Relaxed surfaces of NiGa4Pa2Te2 (I4/mmm)

Miller indices refer to the conventional cell with roughly a = 4.1 Å, c = 22.8 Å. A slab's termination, or an adsorbate's site, needn't be the most stable one. Unless it was free, the lattice is the bulk crystal's, which may come from another functional.

A (001) slab (4 Ga, 1 Ni, 2 Pa and 2 Te atoms), relaxed in RPBE:
9
Lattice="4.1958 0 0 0 4.1958 0 0 0 24.7188" pbc="T T F"
Te 0 0 7.634
Pa 2.098 2.098 8.865
Ga 2.098 0 11.008
Ga 0 2.098 11.008
Ni 2.098 2.098 12.359
Ga 2.098 0 13.71
Ga 0 2.098 13.71
Pa 2.098 2.098 15.854
Te 0 0 17.085

A (001) slab with H added as an adsorbate (8 Ga, 1 H, 2 Ni, 4 Pa and 4 Te atoms), relaxed in RPBE with the first 10 atoms held:
19
Lattice="4.1958 4.1958 0 -4.1958 4.1958 0 0 0 24.7188" pbc="T T F"
Te 0 0 6.384
Te 0 4.196 6.384
Pa -2.098 2.098 7.615
Pa 2.098 2.098 7.615
Ga 0 2.098 9.758
Ga -2.098 4.196 9.758
Ga 2.098 4.196 9.758
Ga 0 6.294 9.758
Ni -2.098 2.098 11.109
Ni 2.098 2.098 11.109
Ga 0 1.727 12.317
Ga -2.018 4.17 12.481
Ga 2.018 4.17 12.481
Ga 0 6.297 12.489
H 0 2.424 13.98
Pa -2.062 2.073 14.643
Pa 2.062 2.073 14.643
Te 0 8.344 15.911
Te 0 4.251 15.976

A (001) slab with H added as an adsorbate (8 Ga, 1 H, 2 Ni, 4 Pa and 4 Te atoms), relaxed in RPBE with the first 10 atoms held:
19
Lattice="4.1958 4.1958 0 -4.1958 4.1958 0 0 0 24.7188" pbc="T T F"
Te 0 0 6.384
Te 0 4.196 6.384
Pa -2.098 2.098 7.615
Pa 2.098 2.098 7.615
Ga 0 2.098 9.758
Ga -2.098 4.196 9.758
Ga 2.098 4.196 9.758
Ga 0 6.294 9.758
Ni -2.098 2.098 11.109
Ni 2.098 2.098 11.109
Ga 0 2.098 12.326
Ga -2.098 4.196 12.495
Ga 2.098 4.196 12.495
Ga 0 6.294 12.492
H 0 2.098 14.119
Pa -2.087 2.098 14.674
Pa 2.087 2.098 14.674
Te 0 4.238 15.981
Te 0 8.349 15.981

A (001) slab (8 Ga, 2 Ni, 4 Pa and 4 Te atoms), relaxed in RPBE with the first 10 atoms held:
18
Lattice="4.1958 4.1958 0 -4.1958 4.1958 0 0 0 24.7188" pbc="T T F"
Te 0 0 6.384
Te 0 4.196 6.384
Pa -2.098 2.098 7.615
Pa 2.098 2.098 7.615
Ga 0 2.098 9.758
Ga -2.098 4.196 9.758
Ga 2.098 4.196 9.758
Ga 0 6.294 9.758
Ni -2.098 2.098 11.109
Ni 2.098 2.098 11.109
Ga 0 2.075 12.456
Ga -2.085 4.191 12.457
Ga 2.085 4.191 12.457
Ga 0 6.298 12.457
Pa -2.098 6.287 14.596
Pa 2.098 6.287 14.596
Te 0 4.188 15.828
Te 0 8.384 15.827

A (001) slab with CO added as an adsorbate (1 C, 8 Ga, 2 Ni, 1 O, 4 Pa and 4 Te atoms), relaxed in RPBE with the first 10 atoms held:
20
Lattice="4.1958 4.1958 0 -4.1958 4.1958 0 0 0 24.7188" pbc="T T F"
Te 0 0 6.384
Te 0 4.196 6.384
Pa -2.098 2.098 7.615
Pa 2.098 2.098 7.615
Ga 0 2.098 9.758
Ga -2.098 4.196 9.758
Ga 2.098 4.196 9.758
Ga 0 6.294 9.758
Ni -2.098 2.098 11.109
Ni 2.098 2.098 11.109
Ga 0.01 2.098 12.463
Ga -2.098 4.206 12.463
Ga 2.097 4.186 12.463
Ga -0.01 6.294 12.463
Pa -2.098 2.098 14.585
Pa 2.098 2.099 14.675
Te 0.001 0.001 15.806
Te 0 4.196 15.806
C -2.089 6.301 17.3
O -2.085 6.304 18.449
